Relaxed structures from a DFT study of Cl at the coherent interface of Rh(111) with Ru(0001)

They can include metastable forms and reference structures, such as a clean host or a free molecule. Learned potentials proposed many of the starting structures, and made any amorphous part.

A slab (ClRh83Ru48), relaxed in r2SCAN with the first 24 atoms held:
132
Lattice="8.0618 4.6545 0 -8.0618 4.6545 0 0 0 34.64" pbc="T T F"
Ru -0.002 0.003 12.831
Ru -4.033 2.33 12.831
Ru -1.346 2.33 12.831
Ru 1.341 2.33 12.831
Ru 4.029 2.33 12.831
Ru -5.377 4.657 12.831
Ru -2.689 4.657 12.831
Ru -0.002 4.657 12.831
Ru 2.685 4.657 12.831
Ru 5.372 4.657 12.831
Ru -1.346 6.984 12.831
Ru 1.341 6.984 12.831
Rh -2.69 1.555 14.995
Rh -0.002 1.554 14.995
Rh 2.685 1.555 14.995
Rh -6.721 3.882 14.995
Rh -4.033 3.881 14.995
Rh -1.346 3.881 14.995
Rh 1.341 3.881 14.995
Rh 4.029 3.881 14.995
Rh 6.716 3.882 14.995
Rh -2.689 6.209 14.995
Rh -0.002 6.209 14.995
Rh 2.685 6.209 14.995
Ru -2.687 1.555 6.505
Ru -0.001 1.556 6.505
Ru 2.687 1.555 6.505
Ru -6.718 3.882 6.505
Ru -4.032 3.883 6.505
Ru -1.344 3.882 6.505
Ru 1.343 3.883 6.505
Ru 4.031 3.882 6.505
Ru 6.718 3.882 6.505
Ru -2.688 6.21 6.505
Ru 0 6.21 6.505
Ru 2.687 6.21 6.505
Ru -0.001 0.003 8.565
Ru -4.032 2.331 8.565
Ru -1.345 2.33 8.566
Ru 1.342 2.33 8.565
Ru 4.03 2.331 8.565
Ru -5.376 4.658 8.566
Ru -2.689 4.658 8.565
Ru -0.001 4.658 8.565
Ru 2.686 4.658 8.566
Ru 5.373 4.658 8.565
Ru -1.345 6.985 8.566
Ru 1.342 6.985 8.565
Ru -2.69 1.554 10.712
Ru -0.003 1.554 10.712
Ru 2.684 1.554 10.712
Ru -6.721 3.881 10.712
Ru -4.034 3.881 10.712
Ru -1.346 3.881 10.712
Ru 1.341 3.881 10.711
Ru 4.028 3.881 10.712
Ru 6.715 3.881 10.712
Ru -2.69 6.208 10.712
Ru -0.003 6.208 10.712
Ru 2.685 6.208 10.712
Rh -1.347 0.78 17.223
Rh 1.341 0.779 17.224
Rh -5.378 3.108 17.224
Rh -2.69 3.107 17.223
Rh -0.004 3.107 17.222
Rh 2.684 3.108 17.224
Rh 5.372 3.106 17.224
Rh -4.035 5.434 17.224
Rh -1.347 5.435 17.224
Rh 1.341 5.434 17.224
Rh 4.027 5.434 17.224
Rh -0.004 7.761 17.224
Rh -0.005 0.006 19.412
Rh -4.036 2.33 19.412
Rh -1.349 2.331 19.419
Rh 1.337 2.33 19.412
Rh 4.025 2.332 19.416
Rh -5.375 4.656 19.427
Rh -2.692 4.659 19.412
Rh -0.007 4.659 19.412
Rh 2.677 4.656 19.427
Rh 5.368 4.66 19.412
Rh -1.35 6.992 19.427
Rh 1.338 6.986 19.416
Rh -2.692 1.558 21.613
Rh -0.01 1.558 21.613
Rh 2.679 1.559 21.612
Rh -6.728 3.884 21.612
Rh -4.042 3.885 21.607
Rh -1.351 3.881 21.612
Rh 1.34 3.885 21.606
Rh 4.027 3.884 21.612
Rh 6.711 3.879 21.607
Rh -2.696 6.208 21.612
Rh -0.006 6.208 21.612
Rh 2.682 6.213 21.612
Rh -1.352 0.786 23.809
Rh 1.317 0.791 23.819
Rh -5.384 3.112 23.815
Rh -2.691 3.105 23.808
Rh -0.013 3.105 23.808
Rh 2.68 3.112 23.814
Rh 5.368 3.105 23.815
Rh -4.044 5.434 23.814
Rh -1.352 5.415 23.819
Rh 1.339 5.434 23.814
Rh 4.04 5.445 23.819
Rh -0.011 7.759 23.815
Rh -4.055 2.344 25.974
Rh 1.35 2.344 25.974
Rh 4.022 2.333 25.996
Rh 5.368 4.641 25.974
Rh -5.391 4.664 25.995
Rh -2.714 4.669 25.976
Rh 0.008 4.668 25.974
Rh 2.685 4.664 25.995
Rh -1.352 6.979 25.995
Rh 1.335 6.987 25.995
Rh -0.01 9.295 25.976
Cl -1.359 2.329 26.77
Rh -4.042 3.883 28.145
Rh 1.33 3.882 28.144
Rh 6.707 3.883 28.145
Rh 4.008 3.862 28.158
Rh -5.361 6.212 28.158
Rh -2.712 6.236 28.161
Rh 0.003 6.232 28.158
Rh 2.652 6.21 28.158
Rh 1.347 8.514 28.16
Rh 0.115 1.482 28.265
Rh -1.356 4.03 28.265
Rh 5.241 6.14 28.268

A slab (ClRh84Ru48), relaxed in r2SCAN with the first 24 atoms held:
133
Lattice="8.0618 4.6545 0 -8.0618 4.6545 0 0 0 34.64" pbc="T T F"
Ru -0.002 0.003 12.831
Ru -4.033 2.33 12.831
Ru -1.346 2.33 12.831
Ru 1.341 2.33 12.831
Ru 4.029 2.33 12.831
Ru -5.377 4.657 12.831
Ru -2.689 4.657 12.831
Ru -0.002 4.657 12.831
Ru 2.685 4.657 12.831
Ru 5.372 4.657 12.831
Ru -1.346 6.984 12.831
Ru 1.341 6.984 12.831
Rh -2.69 1.555 14.995
Rh -0.002 1.554 14.995
Rh 2.685 1.555 14.995
Rh -6.721 3.882 14.995
Rh -4.033 3.881 14.995
Rh -1.346 3.881 14.995
Rh 1.341 3.881 14.995
Rh 4.029 3.881 14.995
Rh 6.716 3.882 14.995
Rh -2.689 6.209 14.995
Rh -0.002 6.209 14.995
Rh 2.685 6.209 14.995
Ru -2.687 1.555 6.505
Ru 0 1.555 6.505
Ru 2.687 1.555 6.505
Ru -6.718 3.882 6.505
Ru -4.032 3.882 6.505
Ru -1.344 3.882 6.505
Ru 1.343 3.882 6.505
Ru 4.031 3.882 6.505
Ru 6.717 3.882 6.505
Ru -2.688 6.21 6.505
Ru 0 6.21 6.505
Ru 2.687 6.21 6.505
Ru -0.001 0.003 8.566
Ru -4.032 2.33 8.566
Ru -1.345 2.33 8.566
Ru 1.343 2.33 8.566
Ru 4.03 2.33 8.565
Ru -5.376 4.658 8.566
Ru -2.689 4.658 8.566
Ru -0.001 4.658 8.565
Ru 2.686 4.658 8.565
Ru 5.373 4.658 8.566
Ru -1.345 6.985 8.566
Ru 1.342 6.985 8.566
Ru -2.69 1.554 10.712
Ru -0.003 1.554 10.712
Ru 2.684 1.554 10.712
Ru -6.721 3.881 10.712
Ru -4.034 3.881 10.712
Ru -1.346 3.881 10.712
Ru 1.341 3.881 10.712
Ru 4.028 3.881 10.712
Ru 6.715 3.881 10.712
Ru -2.69 6.208 10.712
Ru -0.003 6.208 10.712
Ru 2.684 6.208 10.712
Rh -1.346 0.778 17.224
Rh 1.341 0.778 17.224
Rh -5.377 3.106 17.225
Rh -2.689 3.105 17.224
Rh -0.003 3.105 17.225
Rh 2.684 3.105 17.224
Rh 5.372 3.106 17.225
Rh -4.034 5.432 17.224
Rh -1.346 5.433 17.224
Rh 1.341 5.433 17.224
Rh 4.029 5.432 17.224
Rh -0.002 7.76 17.224
Rh -0.004 0.002 19.416
Rh -4.035 2.329 19.416
Rh -1.348 2.33 19.419
Rh 1.34 2.33 19.419
Rh 4.027 2.329 19.416
Rh -5.377 4.656 19.419
Rh -2.691 4.656 19.416
Rh -0.004 4.656 19.416
Rh 2.683 4.656 19.416
Rh 5.37 4.656 19.419
Rh -1.348 6.983 19.419
Rh 1.341 6.983 19.419
Rh -0.005 1.551 21.613
Rh 2.68 1.551 21.612
Rh -4.037 3.879 21.612
Rh -1.347 3.88 21.612
Rh 1.337 3.879 21.612
Rh 4.027 3.879 21.612
Rh 6.715 3.881 21.613
Rh -2.692 6.209 21.612
Rh -0.005 6.211 21.612
Rh 2.683 6.209 21.612
Rh 5.373 6.205 21.611
Rh 1.338 8.535 21.613
Rh 1.342 0.779 23.819
Rh -2.695 3.106 23.811
Rh -0.006 3.104 23.825
Rh 2.683 3.106 23.812
Rh 5.367 3.103 23.824
Rh -4.034 5.431 23.812
Rh -1.351 5.427 23.812
Rh 1.339 5.428 23.811
Rh 4.022 5.431 23.812
Rh 6.707 5.433 23.82
Rh -0.006 7.752 23.82
Rh 2.682 7.757 23.825
Rh -1.341 2.324 26.006
Rh 1.329 2.324 26.007
Rh 4.021 2.326 25.987
Rh -5.388 4.65 26.007
Rh 5.376 4.65 26.007
Rh -2.693 4.655 25.991
Rh -0.006 4.66 25.987
Rh 2.681 4.655 25.991
Rh 8.055 4.655 25.976
Rh -1.35 6.992 26.007
Rh 1.339 6.992 26.006
Rh 4.029 6.98 25.987
Rh 2.706 1.566 28.135
Rh -4.03 3.88 28.143
Rh -1.36 3.885 28.143
Rh 1.341 3.885 28.143
Rh 4.013 3.88 28.143
Rh -2.699 6.195 28.143
Rh -0.008 6.173 28.135
Rh 2.681 6.195 28.143
Rh 5.339 6.221 28.135
Rh -0.01 1.574 28.194
Rh 6.69 3.866 28.192
Rh 1.355 8.519 28.194
Cl -0.002 0.003 30.064
